Relaxed structures: Pm-3m TbHg(111) on P63mc AlN(0001)A

4 cells of TbHg(111) on 12 of AlN(0001)A, with [1-10] along [1-100]; the film is strained by +2.8% and +2.8% in the plane and −1.5% along its normal. The learned potential PET-MAD placed the film on the substrate, for up to three pairs of terminations. DFT then relaxed up to 6 Å on each side of the interface, with the rest of the substrate held and the rest of the film rigid, and the same atoms of each slab alone.

The interface (108 Al, 24 Hg, 108 N and 24 Tb atoms), relaxed in r2SCAN+rVV10:
264
Lattice="0 10.7442 0 -9.3047 -5.3721 0 0 0 48" pbc="T T F"
Al -7.755 2.684 6.879
Al -1.551 2.684 6.879
Al -4.653 8.056 6.879
N -6.095 -1.857 7.723
N -3.212 -1.855 7.723
N -7.754 1.018 7.72
N -1.551 1.018 7.72
N -9.197 3.516 7.723
N -6.314 3.517 7.723
N -2.994 3.516 7.723
N -0.111 3.517 7.723
N -4.653 6.39 7.72
N -7.756 -4.479 7.965
N -4.655 0.893 7.965
N -1.553 6.265 7.965
Al -7.756 -0.898 8.122
Al -4.654 4.474 8.122
Al -1.552 9.846 8.122
Al -9.22 -3.633 8.481
Al -4.654 -0.797 8.48
Al -6.118 1.739 8.481
Al -3.188 1.738 8.48
Al -7.755 4.575 8.48
Al -1.552 4.575 8.48
Al -6.289 7.11 8.48
Al -3.017 7.111 8.481
Al -0.086 7.11 8.48
N -7.756 -0.897 10.138
N -1.553 -0.897 10.138
N -4.654 4.475 10.138
N -4.654 -0.908 10.344
N -9.296 1.794 10.344
N -6.213 1.795 10.344
N -3.093 1.794 10.344
N -0.009 1.795 10.344
N -7.755 4.465 10.344
N -1.552 4.465 10.344
N -6.194 7.166 10.344
N -3.111 7.167 10.344
Al -9.294 -1.783 10.88
Al -6.216 -1.786 10.878
Al -3.091 -1.784 10.88
Al -7.755 0.88 10.88
Al -4.653 0.893 10.898
Al -1.552 0.88 10.88
Al -6.193 3.589 10.88
Al -3.115 3.586 10.878
Al -7.754 6.265 10.898
Al -4.653 6.252 10.88
Al -1.551 6.265 10.898
Al -0.013 8.958 10.878
N -7.754 -4.477 12.774
N -6.203 -1.791 12.774
N -3.102 -1.791 12.774
N -7.754 0.895 12.774
N -4.652 0.895 12.774
N -1.551 0.895 12.774
N -6.203 3.581 12.774
N -3.102 3.581 12.774
N 0 3.581 12.774
N -4.652 6.267 12.774
N -1.551 6.267 12.774
N 0 8.954 12.774
Al -6.203 -3.581 13.363
Al -7.754 -0.895 13.363
Al -4.652 -0.895 13.363
Al -1.551 -0.895 13.363
Al -6.203 1.791 13.363
Al -3.102 1.791 13.363
Al 0 1.791 13.363
Al -7.754 4.477 13.363
Al -4.652 4.477 13.363
Al -1.551 4.477 13.363
Al -3.102 7.163 13.363
Al 0 7.163 13.363
N -6.203 -3.581 15.26
N -7.754 -0.895 15.26
N -4.652 -0.895 15.26
N -1.551 -0.895 15.26
N -6.203 1.791 15.26
N -3.102 1.791 15.26
N 0 1.791 15.26
N -7.754 4.477 15.26
N -4.652 4.477 15.26
N -1.551 4.477 15.26
N -3.102 7.163 15.26
N 0 7.163 15.26
Al -7.754 -4.477 15.848
Al -6.203 -1.791 15.848
Al -3.102 -1.791 15.848
Al -7.754 0.895 15.848
Al -4.652 0.895 15.848
Al -1.551 0.895 15.848
Al -6.203 3.581 15.848
Al -3.102 3.581 15.848
Al 0 3.581 15.848
Al -4.652 6.267 15.848
Al -1.551 6.267 15.848
Al 0 8.954 15.848
N -7.754 -4.477 17.746
N -6.203 -1.791 17.746
N -3.102 -1.791 17.746
N -7.754 0.895 17.746
N -4.652 0.895 17.746
N -1.551 0.895 17.746
N -6.203 3.581 17.746
N -3.102 3.581 17.746
N 0 3.581 17.746
N -4.652 6.267 17.746
N -1.551 6.267 17.746
N 0 8.954 17.746
Al -6.203 -3.581 18.334
Al -7.754 -0.895 18.334
Al -4.652 -0.895 18.334
Al -1.551 -0.895 18.334
Al -6.203 1.791 18.334
Al -3.102 1.791 18.334
Al 0 1.791 18.334
Al -7.754 4.477 18.334
Al -4.652 4.477 18.334
Al -1.551 4.477 18.334
Al -3.102 7.163 18.334
Al 0 7.163 18.334
N -6.203 -3.581 20.232
N -7.754 -0.895 20.232
N -4.652 -0.895 20.232
N -1.551 -0.895 20.232
N -6.203 1.791 20.232
N -3.102 1.791 20.232
N 0 1.791 20.232
N -7.754 4.477 20.232
N -4.652 4.477 20.232
N -1.551 4.477 20.232
N -3.102 7.163 20.232
N 0 7.163 20.232
Al -7.754 -4.477 20.82
Al -6.203 -1.791 20.82
Al -3.102 -1.791 20.82
Al -7.754 0.895 20.82
Al -4.652 0.895 20.82
Al -1.551 0.895 20.82
Al -6.203 3.581 20.82
Al -3.102 3.581 20.82
Al 0 3.581 20.82
Al -4.652 6.267 20.82
Al -1.551 6.267 20.82
Al 0 8.954 20.82
N -7.754 -4.477 22.718
N -6.203 -1.791 22.718
N -3.102 -1.791 22.718
N -7.754 0.895 22.718
N -4.652 0.895 22.718
N -1.551 0.895 22.718
N -6.203 3.581 22.718
N -3.102 3.581 22.718
N 0 3.581 22.718
N -4.652 6.267 22.718
N -1.551 6.267 22.718
N 0 8.954 22.718
Al -9.302 -3.578 23.31
Al -7.76 -0.897 23.312
Al -4.65 -0.892 23.319
Al -9.299 1.797 23.301
Al -6.201 1.787 23.318
Al -3.106 1.791 23.318
Al -7.758 4.477 23.312
Al -4.651 4.484 23.31
Al -1.547 4.47 23.299
Al -6.201 7.16 23.314
Al -3.11 7.165 23.302
Al -1.546 9.842 23.311
N -9.3 -3.581 25.203
N -6.204 -3.582 25.209
N -7.772 -0.899 25.202
N -4.646 -0.881 25.232
N -9.293 1.803 25.185
N -6.192 1.78 25.23
N -3.116 1.79 25.232
N -7.757 4.48 25.206
N -4.647 4.499 25.198
N -1.545 4.465 25.181
N -3.118 7.168 25.187
N -1.538 9.832 25.199
Al -1.55 6.27 25.699
Al -7.754 -4.476 25.789
Al -6.22 -1.785 25.788
Al -7.767 0.884 25.802
Al -4.653 0.895 25.833
Al -1.542 0.874 25.778
Al -9.296 3.579 25.838
Al -6.19 3.598 25.782
Al -3.106 3.606 25.795
Al -0.008 3.574 25.831
Al -4.654 6.278 25.84
Al -3.082 8.949 25.81
N -1.55 6.27 27.548
N -6.188 -1.797 27.642
N -1.543 0.902 27.628
N -6.213 3.581 27.633
N -7.754 -4.475 27.708
N -7.78 0.941 27.677
N -9.208 3.533 27.747
N -0.099 3.52 27.736
N -3.056 3.599 27.67
N -4.655 6.381 27.749
N -3.118 8.913 27.688
N -4.646 0.901 27.888
Al -6.296 1.853 28.244
Al -2.993 1.854 28.205
Al -6.228 -3.53 28.301
Al -4.652 -1.005 28.26
Al -0.035 1.743 28.307
Al -7.695 4.472 28.305
Al -1.571 4.536 28.26
Al -0.039 7.12 28.267
Al -3.039 7.153 28.274
Tb -7.8 -0.909 28.916
Tb -4.651 4.517 28.934
Tb -1.513 9.828 28.945
Tb -4.578 0.944 30.648
Hg -1.517 6.264 30.578
Hg -1.403 1.532 30.823
Hg -6.809 3.353 30.836
Hg -5.859 -2.202 30.876
Tb -7.777 6.217 31.483
Tb -8.139 0.873 31.943
Tb -2.847 3.931 31.928
Tb -3.04 8.488 31.896
Hg -9.254 -2.025 33.021
Hg -9.274 3.699 32.969
Hg -4.892 6.16 33.001
Hg -4.907 0.654 33.354
Tb -1.711 0.805 33.867
Tb -6.23 3.465 33.906
Tb -6.291 -1.928 33.969
Tb -1.583 6.238 34.118
Hg -7.829 0.8 35.074
Hg -3.176 3.486 35.074
Hg -7.829 6.172 35.074
Hg -3.176 8.858 35.074
Tb -4.727 0.8 36.124
Tb -0.075 3.486 36.124
Tb -4.727 6.172 36.124
Tb -0.075 8.858 36.124
Hg -6.281 -1.879 37.128
Hg -1.629 0.807 37.128
Hg -6.281 3.493 37.128
Hg -1.629 6.179 37.128
Tb -7.831 0.797 38.177
Tb -3.179 3.483 38.177
Tb -7.831 6.169 38.177
Tb -3.179 8.855 38.177
Hg -4.725 0.807 39.362
Hg -0.072 3.493 39.362
Hg -4.725 6.18 39.362
Hg -0.072 8.866 39.362
Tb -6.271 -1.886 40.208
Tb -1.619 0.8 40.208
Tb -6.271 3.486 40.208
Tb -1.619 6.172 40.208
Hg -7.821 0.802 41.123
Hg -3.169 3.489 41.123
Hg -7.821 6.175 41.123
Hg -3.169 8.861 41.123

The strained slab of Pm-3m TbHg(111) alone (24 Hg and 24 Tb atoms), relaxed in r2SCAN+rVV10:
48
Lattice="0 10.7442 0 -9.3047 -5.3721 0 0 0 25.6" pbc="T T F"
Tb -4.697 0.835 7.337
Tb -0.04 3.497 7.333
Tb -4.717 6.195 7.333
Tb -0.028 8.916 7.334
Hg -6.254 -1.867 7.978
Hg -1.607 0.815 7.982
Hg -6.254 3.499 7.981
Hg -1.6 6.194 7.985
Tb -7.793 0.86 9.195
Tb -3.126 3.556 9.2
Tb -7.78 6.238 9.221
Tb -3.128 8.91 9.194
Hg -4.681 0.866 10.294
Hg -0.033 3.559 10.294
Hg -4.672 6.238 10.294
Hg -0.033 8.918 10.294
Tb -6.225 -1.81 11.212
Tb -1.581 0.87 11.216
Tb -6.226 3.552 11.216
Tb -1.575 6.244 11.22
Hg -7.793 0.847 12.314
Hg -3.14 3.533 12.314
Hg -7.793 6.219 12.314
Hg -3.14 8.906 12.314
Tb -4.691 0.847 13.364
Tb -0.039 3.533 13.364
Tb -4.691 6.219 13.364
Tb -0.039 8.905 13.364
Hg -6.245 -1.832 14.369
Hg -1.593 0.854 14.369
Hg -6.245 3.54 14.369
Hg -1.593 6.226 14.369
Tb -7.795 0.844 15.417
Tb -3.142 3.53 15.417
Tb -7.795 6.216 15.417
Tb -3.142 8.902 15.417
Hg -4.689 0.855 16.602
Hg -0.036 3.541 16.602
Hg -4.689 6.227 16.602
Hg -0.036 8.913 16.602
Tb -6.235 -1.839 17.449
Tb -1.583 0.847 17.449
Tb -6.235 3.533 17.449
Tb -1.583 6.219 17.449
Hg -7.785 0.85 18.363
Hg -3.132 3.536 18.363
Hg -7.785 6.222 18.363
Hg -3.132 8.908 18.363

The interface (108 Al, 24 Hg, 108 N and 24 Tb atoms), relaxed in r2SCAN+rVV10:
264
Lattice="0 10.7442 0 -9.3047 -5.3721 0 0 0 48" pbc="T T F"
Al -7.755 2.684 6.997
Al -1.551 2.684 6.997
Al -4.653 8.056 6.997
N -6.095 -1.857 7.841
N -3.212 -1.855 7.841
N -7.754 1.018 7.838
N -1.551 1.018 7.838
N -9.197 3.516 7.841
N -6.314 3.517 7.841
N -2.994 3.516 7.841
N -0.111 3.517 7.841
N -4.653 6.39 7.838
N -7.756 -4.479 8.083
N -4.655 0.893 8.083
N -1.553 6.265 8.083
Al -7.756 -0.898 8.24
Al -4.654 4.474 8.24
Al -1.552 9.846 8.24
Al -9.22 -3.633 8.599
Al -4.654 -0.797 8.598
Al -6.118 1.739 8.599
Al -3.188 1.738 8.598
Al -7.755 4.575 8.598
Al -1.552 4.575 8.598
Al -6.289 7.11 8.598
Al -3.017 7.111 8.599
Al -0.086 7.11 8.598
N -7.756 -0.897 10.256
N -1.553 -0.897 10.256
N -4.654 4.475 10.256
N -4.654 -0.908 10.462
N -9.296 1.794 10.462
N -6.213 1.795 10.462
N -3.093 1.794 10.462
N -0.009 1.795 10.462
N -7.755 4.465 10.462
N -1.552 4.465 10.462
N -6.194 7.166 10.462
N -3.111 7.167 10.462
Al -9.294 -1.783 10.998
Al -6.216 -1.786 10.996
Al -3.091 -1.784 10.998
Al -7.755 0.88 10.998
Al -4.653 0.893 11.016
Al -1.552 0.88 10.998
Al -6.193 3.589 10.998
Al -3.115 3.586 10.996
Al -7.754 6.265 11.016
Al -4.653 6.252 10.998
Al -1.551 6.265 11.016
Al -0.013 8.958 10.996
N -7.754 -4.477 12.892
N -6.203 -1.791 12.892
N -3.102 -1.791 12.892
N -7.754 0.895 12.892
N -4.652 0.895 12.892
N -1.551 0.895 12.892
N -6.203 3.581 12.892
N -3.102 3.581 12.892
N 0 3.581 12.892
N -4.652 6.267 12.892
N -1.551 6.267 12.892
N 0 8.954 12.892
Al -6.203 -3.581 13.481
Al -7.754 -0.895 13.481
Al -4.652 -0.895 13.481
Al -1.551 -0.895 13.481
Al -6.203 1.791 13.481
Al -3.102 1.791 13.481
Al 0 1.791 13.481
Al -7.754 4.477 13.481
Al -4.652 4.477 13.481
Al -1.551 4.477 13.481
Al -3.102 7.163 13.481
Al 0 7.163 13.481
N -6.203 -3.581 15.378
N -7.754 -0.895 15.378
N -4.652 -0.895 15.378
N -1.551 -0.895 15.378
N -6.203 1.791 15.378
N -3.102 1.791 15.378
N 0 1.791 15.378
N -7.754 4.477 15.378
N -4.652 4.477 15.378
N -1.551 4.477 15.378
N -3.102 7.163 15.378
N 0 7.163 15.378
Al -7.754 -4.477 15.967
Al -6.203 -1.791 15.967
Al -3.102 -1.791 15.967
Al -7.754 0.895 15.967
Al -4.652 0.895 15.967
Al -1.551 0.895 15.967
Al -6.203 3.581 15.967
Al -3.102 3.581 15.967
Al 0 3.581 15.967
Al -4.652 6.267 15.967
Al -1.551 6.267 15.967
Al 0 8.954 15.967
N -7.754 -4.477 17.864
N -6.203 -1.791 17.864
N -3.102 -1.791 17.864
N -7.754 0.895 17.864
N -4.652 0.895 17.864
N -1.551 0.895 17.864
N -6.203 3.581 17.864
N -3.102 3.581 17.864
N 0 3.581 17.864
N -4.652 6.267 17.864
N -1.551 6.267 17.864
N 0 8.954 17.864
Al -6.203 -3.581 18.453
Al -7.754 -0.895 18.453
Al -4.652 -0.895 18.453
Al -1.551 -0.895 18.453
Al -6.203 1.791 18.453
Al -3.102 1.791 18.453
Al 0 1.791 18.453
Al -7.754 4.477 18.453
Al -4.652 4.477 18.453
Al -1.551 4.477 18.453
Al -3.102 7.163 18.453
Al 0 7.163 18.453
N -6.203 -3.581 20.35
N -7.754 -0.895 20.35
N -4.652 -0.895 20.35
N -1.551 -0.895 20.35
N -6.203 1.791 20.35
N -3.102 1.791 20.35
N 0 1.791 20.35
N -7.754 4.477 20.35
N -4.652 4.477 20.35
N -1.551 4.477 20.35
N -3.102 7.163 20.35
N 0 7.163 20.35
Al -7.754 -4.477 20.938
Al -6.203 -1.791 20.938
Al -3.102 -1.791 20.938
Al -7.754 0.895 20.938
Al -4.652 0.895 20.938
Al -1.551 0.895 20.938
Al -6.203 3.581 20.938
Al -3.102 3.581 20.938
Al 0 3.581 20.938
Al -4.652 6.267 20.938
Al -1.551 6.267 20.938
Al 0 8.954 20.938
N -7.754 -4.477 22.836
N -6.203 -1.791 22.836
N -3.102 -1.791 22.836
N -7.754 0.895 22.836
N -4.652 0.895 22.836
N -1.551 0.895 22.836
N -6.203 3.581 22.836
N -3.102 3.581 22.836
N 0 3.581 22.836
N -4.652 6.267 22.836
N -1.551 6.267 22.836
N 0 8.954 22.836
Al -6.204 -3.577 23.44
Al -7.751 -0.906 23.426
Al -4.659 -0.898 23.433
Al -1.554 -0.89 23.424
Al -9.298 1.796 23.409
Al -6.2 1.794 23.413
Al -3.098 1.788 23.43
Al -0.002 1.789 23.439
Al -7.751 4.481 23.424
Al -4.653 4.48 23.426
Al -1.548 4.463 23.418
Al -3.114 7.17 23.413
N -6.208 -3.571 25.348
N -7.751 -0.921 25.315
N -4.67 -0.891 25.334
N -1.556 -0.878 25.315
N -9.297 1.796 25.314
N -6.197 1.798 25.301
N -3.099 1.785 25.334
N -0.002 1.786 25.345
N -7.75 4.491 25.323
N -4.656 4.488 25.32
N -1.548 4.455 25.322
N -3.125 7.181 25.307
Al -1.572 6.267 25.779
Al -7.753 -4.468 25.921
Al -3.102 -1.762 25.921
Al -7.73 0.864 25.863
Al -4.659 0.899 25.886
Al -6.199 3.586 25.916
Al -3.126 3.579 25.911
Al -4.664 6.269 25.941
Al -0.01 8.984 25.888
Al -9.284 -1.8 25.955
Al -6.212 -1.784 25.987
Al -1.548 0.892 25.967
N -7.735 0.887 27.725
N -1.586 6.271 27.661
N -7.752 -4.471 27.844
N -3.149 -1.766 27.795
N -4.672 0.92 27.805
N -6.255 3.54 27.793
N -3.085 3.549 27.8
N -9.273 3.557 27.768
N -4.655 6.349 27.835
N -6.165 -1.793 27.897
N -1.554 0.955 27.872
N -0.037 3.552 27.858
Al -9.273 1.772 28.075
Al -1.571 4.466 28.23
Al -6.255 1.784 28.336
Al -3.112 1.794 28.347
Al -3.107 7.221 28.29
Al -4.646 -0.871 28.412
Al -7.764 4.444 28.374
Al -6.202 -3.558 28.468
Al -0.003 1.794 28.488
Tb -4.704 4.503 29.066
Tb -1.513 9.828 29.123
Tb -7.779 -0.87 29.189
Hg -1.209 6.268 30.233
Hg -7.6 1.964 30.857
Hg -4.359 0.254 31.036
Hg -3.298 8.034 31.145
Hg -2.447 3.633 31.154
Tb -7.715 5.869 31.161
Hg -8.838 -2.186 31.85
Hg -4.843 5.767 31.936
Hg -0.323 9.039 32.018
Tb -1.725 0.902 32.533
Tb -5.306 2.819 32.529
Tb -5.83 -1.854 32.637
Tb -0.984 5.945 32.99
Hg -7.293 0.679 33.986
Hg -2.731 8.701 34.034
Hg -2.683 3.39 34.121
Hg -7.274 6.169 34.097
Tb -8.884 -2.043 34.947
Tb -4.232 0.643 34.947
Tb -8.884 3.329 34.947
Tb -4.232 6.015 34.947
Hg -5.783 -2.043 35.998
Hg -1.13 0.643 35.998
Hg -5.783 3.329 35.998
Hg -1.13 6.015 35.998
Tb -7.335 0.638 37.057
Tb -2.682 3.324 37.057
Tb -7.335 6.011 37.057
Tb -2.682 8.697 37.057
Hg -8.89 -2.039 38.078
Hg -4.238 0.647 38.078
Hg -8.89 3.333 38.078
Hg -4.238 6.019 38.078
Tb -5.788 -2.051 39.187
Tb -1.135 0.635 39.187
Tb -5.788 3.321 39.187
Tb -1.135 6.007 39.187
Hg -7.336 0.642 40.448
Hg -2.684 3.328 40.448
Hg -7.336 6.014 40.448
Hg -2.684 8.7 40.448
Tb -8.89 -2.047 41.058
Tb -4.237 0.639 41.058
Tb -8.89 3.325 41.058
Tb -4.237 6.011 41.058

The strained slab of Pm-3m TbHg(111) alone (24 Hg and 24 Tb atoms), relaxed in r2SCAN+rVV10:
48
Lattice="0 10.7442 0 -9.3047 -5.3721 0 0 0 25.6" pbc="T T F"
Hg -5.921 -1.985 7.31
Hg -1.274 0.701 7.309
Hg -5.925 3.387 7.306
Hg -1.272 6.074 7.31
Tb -7.467 0.716 8.161
Tb -2.817 3.401 8.161
Tb -7.467 6.086 8.162
Tb -2.814 8.773 8.154
Hg -9.026 -1.98 9.017
Hg -4.371 0.704 9.022
Hg -9.024 3.391 9.021
Hg -4.371 6.079 9.02
Tb -5.921 -1.973 10.22
Tb -1.266 0.711 10.218
Tb -5.918 3.398 10.218
Tb -1.268 6.084 10.219
Hg -7.482 0.7 11.242
Hg -2.827 3.384 11.242
Hg -7.48 6.071 11.242
Hg -2.83 8.756 11.226
Tb -9.024 -1.978 12.246
Tb -4.372 0.708 12.246
Tb -9.024 3.394 12.246
Tb -4.372 6.08 12.246
Hg -5.923 -1.978 13.296
Hg -1.27 0.708 13.296
Hg -5.923 3.394 13.296
Hg -1.27 6.08 13.296
Tb -7.475 0.703 14.356
Tb -2.822 3.389 14.356
Tb -7.475 6.075 14.356
Tb -2.822 8.762 14.356
Hg -9.03 -1.974 15.377
Hg -4.378 0.712 15.377
Hg -9.03 3.398 15.377
Hg -4.378 6.084 15.377
Tb -5.928 -1.986 16.486
Tb -1.275 0.7 16.486
Tb -5.928 3.386 16.486
Tb -1.275 6.072 16.486
Hg -7.477 0.707 17.747
Hg -2.824 3.393 17.747
Hg -7.477 6.079 17.747
Hg -2.824 8.765 17.747
Tb -9.03 -1.982 18.357
Tb -4.378 0.704 18.357
Tb -9.03 3.39 18.357
Tb -4.378 6.076 18.357

The interface (108 Al, 24 Hg, 108 N and 24 Tb atoms), relaxed in r2SCAN+rVV10:
264
Lattice="0 10.7442 0 -9.3047 -5.3721 0 0 0 48" pbc="T T F"
N -6.183 -1.778 7.249
N -9.284 3.594 7.249
N -3.081 3.594 7.249
N -3.127 -1.78 7.252
N -4.653 0.866 7.252
N -6.229 3.592 7.252
N -0.026 3.592 7.252
N -7.755 6.238 7.252
N -1.552 6.238 7.252
Al -4.654 -0.897 7.699
Al -7.755 4.475 7.699
Al -1.552 4.475 7.699
Al -9.092 -3.46 7.785
Al -6.42 -3.458 7.784
Al -7.756 -1.145 7.784
Al -5.99 1.912 7.785
Al -3.318 1.915 7.784
Al -4.655 4.227 7.784
Al -2.889 7.284 7.785
Al -0.216 7.287 7.784
Al -1.553 9.599 7.784
N -7.755 -0.871 9.638
N -1.552 -0.871 9.638
N -9.283 1.777 9.638
N -6.226 1.776 9.639
N -3.08 1.777 9.638
N -0.023 1.777 9.639
N -4.653 4.501 9.638
N -6.181 7.149 9.638
N -3.125 7.149 9.639
N -4.653 -0.896 9.667
N -7.754 4.476 9.667
N -1.551 4.476 9.667
Al -6.179 -1.777 10.213
Al -3.127 -1.778 10.213
Al -7.755 0.894 10.239
Al -4.653 0.866 10.213
Al -1.552 0.894 10.239
Al -9.281 3.595 10.213
Al -6.229 3.595 10.213
Al -3.078 3.595 10.213
Al -0.026 3.595 10.213
Al -7.755 6.238 10.213
Al -1.552 6.238 10.213
Al -4.653 6.266 10.239
N -7.754 -4.477 12.11
N -6.203 -1.791 12.11
N -3.102 -1.791 12.11
N -7.754 0.895 12.11
N -4.652 0.895 12.11
N -1.551 0.895 12.11
N -6.203 3.581 12.11
N -3.102 3.581 12.11
N 0 3.581 12.11
N -4.652 6.267 12.11
N -1.551 6.267 12.11
N 0 8.954 12.11
Al -6.203 -3.581 12.699
Al -7.754 -0.895 12.699
Al -4.652 -0.895 12.699
Al -1.551 -0.895 12.699
Al -6.203 1.791 12.699
Al -3.102 1.791 12.699
Al 0 1.791 12.699
Al -7.754 4.477 12.699
Al -4.652 4.477 12.699
Al -1.551 4.477 12.699
Al -3.102 7.163 12.699
Al 0 7.163 12.699
N -6.203 -3.581 14.596
N -7.754 -0.895 14.596
N -4.652 -0.895 14.596
N -1.551 -0.895 14.596
N -6.203 1.791 14.596
N -3.102 1.791 14.596
N 0 1.791 14.596
N -7.754 4.477 14.596
N -4.652 4.477 14.596
N -1.551 4.477 14.596
N -3.102 7.163 14.596
N 0 7.163 14.596
Al -7.754 -4.477 15.185
Al -6.203 -1.791 15.185
Al -3.102 -1.791 15.185
Al -7.754 0.895 15.185
Al -4.652 0.895 15.185
Al -1.551 0.895 15.185
Al -6.203 3.581 15.185
Al -3.102 3.581 15.185
Al 0 3.581 15.185
Al -4.652 6.267 15.185
Al -1.551 6.267 15.185
Al 0 8.954 15.185
N -7.754 -4.477 17.082
N -6.203 -1.791 17.082
N -3.102 -1.791 17.082
N -7.754 0.895 17.082
N -4.652 0.895 17.082
N -1.551 0.895 17.082
N -6.203 3.581 17.082
N -3.102 3.581 17.082
N 0 3.581 17.082
N -4.652 6.267 17.082
N -1.551 6.267 17.082
N 0 8.954 17.082
Al -6.203 -3.581 17.671
Al -7.754 -0.895 17.671
Al -4.652 -0.895 17.671
Al -1.551 -0.895 17.671
Al -6.203 1.791 17.671
Al -3.102 1.791 17.671
Al 0 1.791 17.671
Al -7.754 4.477 17.671
Al -4.652 4.477 17.671
Al -1.551 4.477 17.671
Al -3.102 7.163 17.671
Al 0 7.163 17.671
N -6.203 -3.581 19.568
N -7.754 -0.895 19.568
N -4.652 -0.895 19.568
N -1.551 -0.895 19.568
N -6.203 1.791 19.568
N -3.102 1.791 19.568
N 0 1.791 19.568
N -7.754 4.477 19.568
N -4.652 4.477 19.568
N -1.551 4.477 19.568
N -3.102 7.163 19.568
N 0 7.163 19.568
Al -7.754 -4.477 20.156
Al -6.203 -1.791 20.156
Al -3.102 -1.791 20.156
Al -7.754 0.895 20.156
Al -4.652 0.895 20.156
Al -1.551 0.895 20.156
Al -6.203 3.581 20.156
Al -3.102 3.581 20.156
Al 0 3.581 20.156
Al -4.652 6.267 20.156
Al -1.551 6.267 20.156
Al 0 8.954 20.156
N -7.754 -4.477 22.054
N -6.203 -1.791 22.054
N -3.102 -1.791 22.054
N -7.754 0.895 22.054
N -4.652 0.895 22.054
N -1.551 0.895 22.054
N -6.203 3.581 22.054
N -3.102 3.581 22.054
N 0 3.581 22.054
N -4.652 6.267 22.054
N -1.551 6.267 22.054
N 0 8.954 22.054
Al -6.203 -3.581 22.642
Al -7.754 -0.895 22.642
Al -4.652 -0.895 22.642
Al -1.551 -0.895 22.642
Al -6.203 1.791 22.642
Al -3.102 1.791 22.642
Al 0 1.791 22.642
Al -7.754 4.477 22.642
Al -4.652 4.477 22.642
Al -1.551 4.477 22.642
Al -3.102 7.163 22.642
Al 0 7.163 22.642
N -7.747 -0.907 24.548
N -4.677 -0.911 24.543
N -6.183 1.802 24.542
N -3.072 1.775 24.544
N -7.732 4.47 24.547
N -4.67 4.464 24.54
N -1.557 4.509 24.533
N -0.017 7.158 24.537
N -6.207 -3.565 24.554
N -1.544 -0.881 24.553
N -0.02 1.789 24.552
N -3.099 7.156 24.554
Al -7.763 -4.475 25.102
Al -3.107 -1.782 25.093
Al -7.748 0.904 25.06
Al -4.629 0.883 25.1
Al -9.292 3.58 25.103
Al -3.097 3.58 25.079
Al -0.023 3.592 25.096
Al -4.662 6.254 25.096
Al -6.212 -1.793 25.191
Al -1.541 0.888 25.213
Al -6.198 3.573 25.19
Al -1.554 6.277 25.183
N -7.732 0.919 26.91
N -3.091 3.579 26.93
N -7.777 -4.468 26.967
N -3.115 -1.777 26.953
N -4.588 0.86 26.965
N -9.264 3.568 26.971
N -0.055 3.632 26.964
N -4.678 6.229 26.98
N -6.253 -1.792 27.242
N -6.191 3.54 27.198
N -1.568 6.318 27.193
N -1.512 0.868 27.25
Al -7.891 -0.791 27.565
Al -6.15 1.626 27.599
Al -9.19 1.83 27.641
Al -3.235 7.226 27.576
Al -9.205 -3.463 27.671
Al -4.581 -0.864 27.718
Al -3.145 1.845 27.655
Al -1.596 4.428 27.705
Al -7.806 4.522 27.654
Al -4.562 4.478 27.672
Al -6.217 7.023 27.66
Al -1.525 9.677 27.657
N -6.001 1.202 29.416
N -8.999 -3.112 29.51
N -1.393 9.28 29.494
Tb -6.65 -1.912 29.949
Tb -1.452 0.784 29.929
Tb -1.695 6.537 29.946
Tb -6.224 3.317 29.974
Hg -3.171 3.694 30.008
Hg -3.699 -1.925 30.115
Hg -8.204 0.734 30.124
Hg -7.51 5.886 30.189
Tb -4.768 0.765 31.187
Tb -0.338 3.54 31.221
Tb -0.157 8.928 31.311
Tb -4.734 6.157 31.384
Hg -6.385 -1.839 32.839
Hg -1.698 0.777 32.825
Hg -1.842 6.132 32.849
Hg -6.349 3.378 32.866
Tb -7.915 -4.562 33.509
Tb -3.29 -1.872 33.516
Tb -7.962 0.779 33.46
Tb -3.291 3.419 33.503
Hg -4.854 0.754 34.716
Hg -0.202 3.44 34.716
Hg -4.854 6.126 34.716
Hg -0.202 8.812 34.716
Tb -6.405 -1.932 35.767
Tb -1.752 0.754 35.767
Tb -6.405 3.44 35.767
Tb -1.752 6.126 35.767
Hg -7.959 0.76 36.771
Hg -3.306 3.446 36.771
Hg -7.959 6.132 36.771
Hg -3.306 8.819 36.771
Tb -4.856 0.751 37.819
Tb -0.204 3.437 37.819
Tb -4.856 6.123 37.819
Tb -0.204 8.809 37.819
Hg -6.402 -1.925 39.005
Hg -1.75 0.761 39.005
Hg -6.402 3.447 39.005
Hg -1.75 6.133 39.005
Tb -7.949 0.753 39.851
Tb -3.297 3.439 39.851
Tb -7.949 6.125 39.851
Tb -3.297 8.811 39.851
Hg -4.846 0.756 40.766
Hg -0.194 3.442 40.766
Hg -4.846 6.128 40.766
Hg -0.194 8.814 40.766
